Relaxed structures from a DFT study of CNH adsorbed on Si-terminated CoSi2(111)

They can include metastable forms and reference structures, such as a clean host or a free molecule. Learned potentials proposed many of the starting structures, and made any amorphous part.

A slab (CCo36HNSi72), relaxed in rev-vdW-DF2 with the first 54 atoms held:
111
Lattice="11.3475 0 0 -5.6737 9.8272 0 0 0 27.5" pbc="T T F"
Si 0 2.184 6
Si 3.783 2.184 6
Si 7.565 2.184 6
Si -1.891 5.46 6
Si 1.891 5.46 6
Si 5.674 5.46 6
Si -3.782 8.735 6
Si 0 8.735 6
Si 3.783 8.735 6
Co 1.891 1.092 6.772
Co 5.674 1.092 6.772
Co 9.456 1.092 6.772
Co 0 4.368 6.772
Co 3.783 4.368 6.772
Co 7.565 4.368 6.772
Co -1.891 7.643 6.772
Co 1.891 7.643 6.772
Co 5.674 7.643 6.772
Si 0 0 7.544
Si 3.783 0 7.544
Si 7.565 0 7.544
Si -1.891 3.276 7.544
Si 1.891 3.276 7.544
Si 5.674 3.276 7.544
Si -3.783 6.552 7.544
Si 0 6.552 7.544
Si 3.783 6.552 7.544
Si 1.891 1.092 9.088
Si 5.674 1.092 9.088
Si 9.456 1.092 9.088
Si 0 4.368 9.088
Si 3.783 4.368 9.088
Si 7.565 4.368 9.088
Si -1.891 7.643 9.088
Si 1.891 7.643 9.088
Si 5.674 7.643 9.088
Co 0 0 9.861
Co 3.783 0 9.861
Co 7.565 0 9.861
Co -1.891 3.276 9.861
Co 1.891 3.276 9.861
Co 5.674 3.276 9.861
Co -3.783 6.552 9.861
Co 0 6.552 9.861
Co 3.783 6.552 9.861
Si 0 2.184 10.633
Si 3.783 2.184 10.633
Si 7.565 2.184 10.633
Si -1.891 5.46 10.633
Si 1.891 5.46 10.633
Si 5.674 5.46 10.633
Si -3.782 8.735 10.633
Si 0 8.735 10.633
Si 3.783 8.735 10.633
Si 3.811 0.002 12.197
Si -1.863 3.261 12.186
Si 1.92 3.263 12.189
Si 5.701 3.26 12.188
Si 0.041 6.528 12.198
Si 3.809 6.533 12.188
Si 7.578 6.527 12.197
Si -5.645 9.811 12.186
Si 1.918 9.81 12.186
Co 0.026 2.169 12.926
Co 7.591 2.169 12.926
Co -1.865 5.444 12.931
Co -3.756 8.72 12.93
Co 0.026 8.721 12.931
Co 3.809 8.72 12.926
Co 3.807 2.194 12.961
Co 1.934 5.435 12.962
Co 5.678 5.433 12.961
Si 1.912 1.081 13.71
Si 5.696 1.082 13.711
Si 9.477 1.081 13.698
Si 0.021 4.353 13.713
Si 7.585 4.353 13.712
Si -1.87 7.631 13.706
Si 1.914 7.633 13.711
Si 5.694 7.632 13.71
Si 3.803 4.356 13.793
Si -0.001 2.162 15.225
Si 7.602 2.162 15.224
Si -1.873 5.444 15.245
Si -3.767 8.725 15.242
Si 0.021 8.725 15.244
Si 3.8 8.75 15.223
Si 3.8 2.192 15.278
Si 1.922 5.442 15.277
Si 5.677 5.441 15.278
Co 1.911 1.082 16.014
Co 5.687 1.083 16.015
Co 9.472 1.083 16.008
Co 0.019 4.359 16.019
Co 7.579 4.359 16.017
Co -1.875 7.633 16.012
Co 1.908 7.63 16.017
Co 5.69 7.631 16.014
Co 3.797 4.356 16.304
Si 1.812 3.21 16.691
Si 5.778 3.213 16.69
Si -1.88 3.266 16.699
Si -3.76 6.55 16.683
Si 0.001 6.551 16.689
Si 3.797 6.657 16.692
Si -5.662 9.821 16.693
Si -1.879 9.808 16.684
Si 1.905 9.823 16.696
C 3.788 4.464 18.069
N 3.786 4.423 19.27
H 3.786 5.054 20.061

A slab (CCo36HNSi72), relaxed in rev-vdW-DF2 with the first 54 atoms held:
111
Lattice="11.3475 0 0 -5.6737 9.8272 0 0 0 27.5" pbc="T T F"
Si 0 2.184 6
Si 3.783 2.184 6
Si 7.565 2.184 6
Si -1.891 5.46 6
Si 1.891 5.46 6
Si 5.674 5.46 6
Si -3.782 8.735 6
Si 0 8.735 6
Si 3.783 8.735 6
Co 1.891 1.092 6.772
Co 5.674 1.092 6.772
Co 9.456 1.092 6.772
Co 0 4.368 6.772
Co 3.783 4.368 6.772
Co 7.565 4.368 6.772
Co -1.891 7.643 6.772
Co 1.891 7.643 6.772
Co 5.674 7.643 6.772
Si 0 0 7.544
Si 3.783 0 7.544
Si 7.565 0 7.544
Si -1.891 3.276 7.544
Si 1.891 3.276 7.544
Si 5.674 3.276 7.544
Si -3.783 6.552 7.544
Si 0 6.552 7.544
Si 3.783 6.552 7.544
Si 1.891 1.092 9.088
Si 5.674 1.092 9.088
Si 9.456 1.092 9.088
Si 0 4.368 9.088
Si 3.783 4.368 9.088
Si 7.565 4.368 9.088
Si -1.891 7.643 9.088
Si 1.891 7.643 9.088
Si 5.674 7.643 9.088
Co 0 0 9.861
Co 3.783 0 9.861
Co 7.565 0 9.861
Co -1.891 3.276 9.861
Co 1.891 3.276 9.861
Co 5.674 3.276 9.861
Co -3.783 6.552 9.861
Co 0 6.552 9.861
Co 3.783 6.552 9.861
Si 0 2.184 10.633
Si 3.783 2.184 10.633
Si 7.565 2.184 10.633
Si -1.891 5.46 10.633
Si 1.891 5.46 10.633
Si 5.674 5.46 10.633
Si -3.782 8.735 10.633
Si 0 8.735 10.633
Si 3.783 8.735 10.633
Si -1.859 3.258 12.177
Si 1.919 3.262 12.193
Si 5.716 3.262 12.194
Si -3.75 6.539 12.183
Si 0.031 6.533 12.192
Si 3.812 6.541 12.198
Si -5.646 9.81 12.195
Si -1.856 9.809 12.191
Si 1.935 9.803 12.194
Co 0.024 2.169 12.938
Co 3.814 2.173 12.934
Co 7.608 2.151 12.936
Co -1.86 5.446 12.937
Co 1.916 5.446 12.943
Co 5.7 5.458 12.943
Co -3.757 8.722 12.937
Co 0.035 8.721 12.932
Co 3.82 8.721 12.958
Si 1.913 1.081 13.704
Si 5.704 1.079 13.709
Si 9.488 1.082 13.743
Si 0.014 4.355 13.72
Si 3.806 4.362 13.71
Si 7.592 4.351 13.669
Si -1.867 7.63 13.698
Si 1.917 7.635 13.723
Si 5.706 7.63 13.744
Si 0.04 2.171 15.242
Si 3.795 2.17 15.245
Si -1.892 5.442 15.241
Si -3.763 8.748 15.248
Si 7.603 2.163 15.253
Si 1.894 5.451 15.26
Si 5.702 5.455 15.274
Si 0.019 8.717 15.25
Si 3.828 8.742 15.28
Co 1.913 1.091 16.012
Co 5.7 1.073 16.012
Co 7.541 4.327 15.993
Co -0.007 4.356 16.025
Co 3.788 4.371 16.013
Co -1.885 7.633 15.988
Co 1.924 7.64 16.029
Co 9.48 1.121 16.075
Co 5.723 7.619 16.069
Si 5.627 3.24 16.64
Si 1.897 3.278 16.693
Si 3.796 6.548 16.705
Si 0.011 6.553 16.677
Si -5.651 9.82 16.706
Si -1.872 9.813 16.688
Si 1.901 9.817 16.695
Si -3.726 6.577 16.84
Si -1.804 3.235 16.926
C 8.297 4.447 17.677
N -3.213 5.568 18.345
H -2.657 5.815 19.173

A slab (CCo36HNSi72), relaxed in rev-vdW-DF2 with the first 54 atoms held:
111
Lattice="11.3475 0 0 -5.6737 9.8272 0 0 0 27.5" pbc="T T F"
Si 0 2.184 6
Si 3.783 2.184 6
Si 7.565 2.184 6
Si -1.891 5.46 6
Si 1.891 5.46 6
Si 5.674 5.46 6
Si -3.782 8.735 6
Si 0 8.735 6
Si 3.783 8.735 6
Co 1.891 1.092 6.772
Co 5.674 1.092 6.772
Co 9.456 1.092 6.772
Co 0 4.368 6.772
Co 3.783 4.368 6.772
Co 7.565 4.368 6.772
Co -1.891 7.643 6.772
Co 1.891 7.643 6.772
Co 5.674 7.643 6.772
Si 0 0 7.544
Si 3.783 0 7.544
Si 7.565 0 7.544
Si -1.891 3.276 7.544
Si 1.891 3.276 7.544
Si 5.674 3.276 7.544
Si -3.783 6.552 7.544
Si 0 6.552 7.544
Si 3.783 6.552 7.544
Si 1.891 1.092 9.088
Si 5.674 1.092 9.088
Si 9.456 1.092 9.088
Si 0 4.368 9.088
Si 3.783 4.368 9.088
Si 7.565 4.368 9.088
Si -1.891 7.643 9.088
Si 1.891 7.643 9.088
Si 5.674 7.643 9.088
Co 0 0 9.861
Co 3.783 0 9.861
Co 7.565 0 9.861
Co -1.891 3.276 9.861
Co 1.891 3.276 9.861
Co 5.674 3.276 9.861
Co -3.783 6.552 9.861
Co 0 6.552 9.861
Co 3.783 6.552 9.861
Si 0 2.184 10.633
Si 3.783 2.184 10.633
Si 7.565 2.184 10.633
Si -1.891 5.46 10.633
Si 1.891 5.46 10.633
Si 5.674 5.46 10.633
Si -3.782 8.735 10.633
Si 0 8.735 10.633
Si 3.783 8.735 10.633
Si 3.811 0.001 12.197
Si -1.863 3.26 12.186
Si 1.921 3.262 12.189
Si 5.701 3.26 12.188
Si 0.041 6.527 12.198
Si 3.809 6.532 12.189
Si 7.578 6.526 12.197
Si -5.644 9.81 12.186
Si 1.919 9.81 12.186
Co 0.027 2.168 12.926
Co 7.591 2.168 12.925
Co -1.865 5.444 12.931
Co -3.756 8.72 12.93
Co 0.027 8.72 12.931
Co 3.809 8.719 12.926
Co 3.808 2.192 12.961
Co 1.936 5.434 12.962
Co 5.679 5.433 12.961
Si 1.912 1.08 13.711
Si 5.697 1.081 13.711
Si 9.478 1.079 13.697
Si 0.022 4.353 13.711
Si 7.586 4.353 13.711
Si -1.87 7.631 13.706
Si 1.915 7.632 13.711
Si 5.694 7.631 13.711
Si 3.803 4.355 13.793
Si -0.001 2.162 15.225
Si 7.605 2.161 15.222
Si -1.873 5.445 15.244
Si -3.768 8.726 15.243
Si 0.021 8.726 15.244
Si 3.801 8.746 15.225
Si 3.8 2.189 15.277
Si 1.925 5.44 15.278
Si 5.677 5.441 15.278
Co 1.91 1.083 16.016
Co 5.688 1.084 16.015
Co 9.473 1.082 16.007
Co 0.019 4.36 16.016
Co 7.579 4.359 16.015
Co -1.875 7.634 16.011
Co 1.907 7.63 16.016
Co 5.69 7.631 16.016
Co 3.796 4.36 16.305
Si 1.81 3.214 16.691
Si 5.784 3.212 16.69
Si -1.879 3.265 16.695
Si -3.76 6.55 16.684
Si 0.001 6.551 16.688
Si 3.795 6.652 16.691
Si -5.662 9.82 16.695
Si -1.879 9.808 16.683
Si 1.906 9.821 16.695
C 3.877 4.31 18.07
N 3.842 4.327 19.271
H 4.395 4.024 20.063

A slab (CCo36HNSi72), relaxed in rev-vdW-DF2 with the first 54 atoms held:
111
Lattice="11.3475 0 0 -5.6737 9.8272 0 0 0 27.5" pbc="T T F"
Si 0 2.184 6
Si 3.783 2.184 6
Si 7.565 2.184 6
Si -1.891 5.46 6
Si 1.891 5.46 6
Si 5.674 5.46 6
Si -3.782 8.735 6
Si 0 8.735 6
Si 3.783 8.735 6
Co 1.891 1.092 6.772
Co 5.674 1.092 6.772
Co 9.456 1.092 6.772
Co 0 4.368 6.772
Co 3.783 4.368 6.772
Co 7.565 4.368 6.772
Co -1.891 7.643 6.772
Co 1.891 7.643 6.772
Co 5.674 7.643 6.772
Si 0 0 7.544
Si 3.783 0 7.544
Si 7.565 0 7.544
Si -1.891 3.276 7.544
Si 1.891 3.276 7.544
Si 5.674 3.276 7.544
Si -3.783 6.552 7.544
Si 0 6.552 7.544
Si 3.783 6.552 7.544
Si 1.891 1.092 9.088
Si 5.674 1.092 9.088
Si 9.456 1.092 9.088
Si 0 4.368 9.088
Si 3.783 4.368 9.088
Si 7.565 4.368 9.088
Si -1.891 7.643 9.088
Si 1.891 7.643 9.088
Si 5.674 7.643 9.088
Co 0 0 9.861
Co 3.783 0 9.861
Co 7.565 0 9.861
Co -1.891 3.276 9.861
Co 1.891 3.276 9.861
Co 5.674 3.276 9.861
Co -3.783 6.552 9.861
Co 0 6.552 9.861
Co 3.783 6.552 9.861
Si 0 2.184 10.633
Si 3.783 2.184 10.633
Si 7.565 2.184 10.633
Si -1.891 5.46 10.633
Si 1.891 5.46 10.633
Si 5.674 5.46 10.633
Si -3.782 8.735 10.633
Si 0 8.735 10.633
Si 3.783 8.735 10.633
Si 1.932 3.252 12.198
Si 5.699 3.258 12.188
Si 9.468 3.251 12.197
Si -3.754 6.535 12.186
Si 3.809 6.535 12.186
Si 0.028 6.553 12.197
Si -5.646 9.813 12.186
Si -1.862 9.814 12.188
Si 1.918 9.812 12.188
Co 0.025 2.169 12.931
Co -1.865 5.444 12.93
Co 1.917 5.445 12.931
Co 5.7 5.445 12.926
Co -3.756 8.72 12.925
Co 3.808 8.721 12.926
Co 3.826 2.159 12.963
Co 7.568 2.157 12.961
Co 0.025 8.746 12.962
Si 1.912 1.078 13.711
Si 9.476 1.078 13.712
Si 0.021 4.356 13.707
Si 3.805 4.357 13.712
Si 7.584 4.356 13.711
Si -1.871 7.633 13.71
Si 1.914 7.634 13.711
Si 5.694 7.632 13.698
Si 5.693 1.081 13.796
Si 0.018 2.17 15.245
Si -1.876 5.452 15.242
Si 1.912 5.451 15.245
Si 5.691 5.472 15.225
Si -3.786 8.713 15.223
Si 3.82 8.714 15.224
Si 3.812 2.166 15.279
Si 7.566 2.165 15.278
Si 0.016 8.742 15.279
Co 1.91 1.083 16.016
Co 9.469 1.085 16.016
Co 0.016 4.359 16.012
Co 3.797 4.356 16.017
Co 7.582 4.356 16.016
Co -1.874 7.637 16.014
Co 1.904 7.635 16.015
Co 5.688 7.634 16.008
Co 5.687 1.083 16.309
Si -1.869 3.276 16.683
Si 1.891 3.275 16.689
Si 5.688 3.379 16.689
Si -3.772 6.546 16.694
Si 0.01 6.533 16.684
Si 3.796 6.547 16.697
Si -5.663 9.818 16.697
Si -1.975 9.763 16.695
Si 1.998 9.766 16.688
C 5.664 1.071 18.076
N 5.576 1.022 19.273
H 6.099 1.286 20.098
